Relaxed crystal structures

Co32Ge8Si24B (Cm), no spin, relaxed in r2SCAN:
{"group": "Cm", "cell": {"a": 10.478, "b": 12.111, "c": 11.942, "beta": 89.55}, "sites": [["B", "2a", 0.1254, 0, 0.9414], ["Co", "2a", 0.0092, 0, 0.0905], ["Co", "2a", 0.5024, 0, 0.1023], ["Co", "4b", 0.0006, 0.2562, 0.1006], ["Co", "2a", 0.002, 0, 0.5966], ["Co", "2a", 0.5029, 0, 0.6002], ["Co", "4b", 0.0026, 0.2541, 0.5995], ["Co", "2a", 0.2476, 0, 0.6489], ["Co", "2a", 0.7482, 0, 0.6501], ["Co", "4b", 0.247, 0.2485, 0.6511], ["Co", "2a", 0.2549, 0, 0.1518], ["Co", "2a", 0.7587, 0, 0.149], ["Co", "4b", 0.2563, 0.2575, 0.152], ["Ge", "2a", 0.0962, 0, 0.2845], ["Ge", "2a", 0.5973, 0, 0.2843], ["Ge", "4b", 0.0954, 0.2521, 0.2853], ["Si", "2a", 0.0881, 0, 0.771], ["Si", "2a", 0.5952, 0, 0.7848], ["Si", "4b", 0.0936, 0.2524, 0.7853], ["Si", "2a", 0.3465, 0, 0.9762], ["Si", "2a", 0.8411, 0, 0.9686], ["Si", "4b", 0.3437, 0.2494, 0.9704], ["Si", "2a", 0.3425, 0, 0.4714], ["Si", "2a", 0.843, 0, 0.4699], ["Si", "4b", 0.3437, 0.2496, 0.4711], ["Co", "4b", 0.4977, 0.1229, 0.9053], ["Co", "4b", 0.5013, 0.3752, 0.9031], ["Co", "4b", 0.4963, 0.1233, 0.406], ["Co", "4b", 0.4969, 0.3744, 0.4039], ["Co", "4b", 0.2511, 0.1254, 0.3551], ["Co", "4b", 0.2536, 0.375, 0.3539], ["Co", "4b", 0.2397, 0.1191, 0.8607], ["Co", "4b", 0.2469, 0.3744, 0.8549], ["Ge", "4b", 0.4021, 0.1235, 0.7232], ["Ge", "4b", 0.4034, 0.3727, 0.7177], ["Si", "4b", 0.4039, 0.124, 0.2219], ["Si", "4b", 0.4097, 0.3755, 0.2184], ["Si", "4b", 0.1567, 0.1375, 0.0452], ["Si", "4b", 0.1573, 0.3773, 0.033], ["Si", "4b", 0.155, 0.1262, 0.5329], ["Si", "4b", 0.1572, 0.3755, 0.5331]]}

Co4GeSi3 (P21/m), no spin, relaxed in r2SCAN:
{"group": "P2_1/m", "cell": {"a": 5.284, "b": 2.947, "c": 12.035, "beta": 89.86}, "sites": [["Co", "2e", 0.0013, 0.25, 0.098], ["Co", "2e", 0.0068, 0.25, 0.597], ["Co", "2e", 0.4959, 0.25, 0.6481], ["Co", "2e", 0.5075, 0.25, 0.1472], ["Ge", "2e", 0.1906, 0.25, 0.2799], ["Si", "2e", 0.1917, 0.25, 0.7815], ["Si", "2e", 0.688, 0.25, 0.9699], ["Si", "2e", 0.688, 0.25, 0.4706]]}

Co32Ge8Si24H (Cm), no spin, relaxed in r2SCAN:
{"group": "Cm", "cell": {"a": 10.548, "b": 11.896, "c": 12.001, "beta": 89.91}, "sites": [["H", "2a", 0.0307, 0, 0.9606], ["Co", "2a", 0.0006, 0, 0.0966], ["Co", "2a", 0.4998, 0, 0.0979], ["Co", "4b", 0.0007, 0.2502, 0.0981], ["Co", "2a", 0.0039, 0, 0.5967], ["Co", "2a", 0.5035, 0, 0.5969], ["Co", "4b", 0.0036, 0.2504, 0.5971], ["Co", "2a", 0.2486, 0, 0.6473], ["Co", "2a", 0.7483, 0, 0.6481], ["Co", "4b", 0.2482, 0.2503, 0.6481], ["Co", "2a", 0.2526, 0, 0.1468], ["Co", "2a", 0.7539, 0, 0.1471], ["Co", "4b", 0.2542, 0.2522, 0.1482], ["Ge", "2a", 0.0957, 0, 0.281], ["Ge", "2a", 0.5948, 0, 0.2802], ["Ge", "4b", 0.095, 0.2504, 0.2808], ["Si", "2a", 0.0967, 0, 0.7796], ["Si", "2a", 0.5958, 0, 0.7815], ["Si", "4b", 0.0957, 0.2511, 0.7818], ["Si", "2a", 0.342, 0, 0.9694], ["Si", "2a", 0.8367, 0, 0.97], ["Si", "4b", 0.3445, 0.2502, 0.9695], ["Si", "2a", 0.3436, 0, 0.4697], ["Si", "2a", 0.844, 0, 0.4701], ["Si", "4b", 0.3439, 0.2501, 0.47], ["Co", "4b", 0.4988, 0.1236, 0.9018], ["Co", "4b", 0.5001, 0.3734, 0.9021], ["Co", "4b", 0.4963, 0.1247, 0.4029], ["Co", "4b", 0.4966, 0.375, 0.4027], ["Co", "4b", 0.2519, 0.1255, 0.3518], ["Co", "4b", 0.252, 0.3754, 0.3519], ["Co", "4b", 0.2458, 0.1259, 0.853], ["Co", "4b", 0.2467, 0.3748, 0.8529], ["Ge", "4b", 0.4046, 0.1249, 0.7196], ["Ge", "4b", 0.4052, 0.375, 0.7192], ["Si", "4b", 0.4038, 0.1249, 0.2179], ["Si", "4b", 0.4048, 0.375, 0.2185], ["Si", "4b", 0.1589, 0.1291, 0.0322], ["Si", "4b", 0.1547, 0.3746, 0.0309], ["Si", "4b", 0.1564, 0.1254, 0.5298], ["Si", "4b", 0.1563, 0.3752, 0.5297]]}

Ni4GeSi3 (P21/m), relaxed in revTPSS:
{"group": "P2_1/m", "cell": {"a": 5.15, "b": 3.377, "c": 11.066, "beta": 90.12}, "sites": [["Ni", "2e", 0.0095, 0.25, 0.0904], ["Ni", "2e", 0.0161, 0.25, 0.5902], ["Ni", "2e", 0.4992, 0.25, 0.6559], ["Ni", "2e", 0.5159, 0.25, 0.1546], ["Ge", "2e", 0.181, 0.25, 0.2947], ["Si", "2e", 0.1795, 0.25, 0.7967], ["Si", "2e", 0.6771, 0.25, 0.9561], ["Si", "2e", 0.6786, 0.25, 0.4583]]}
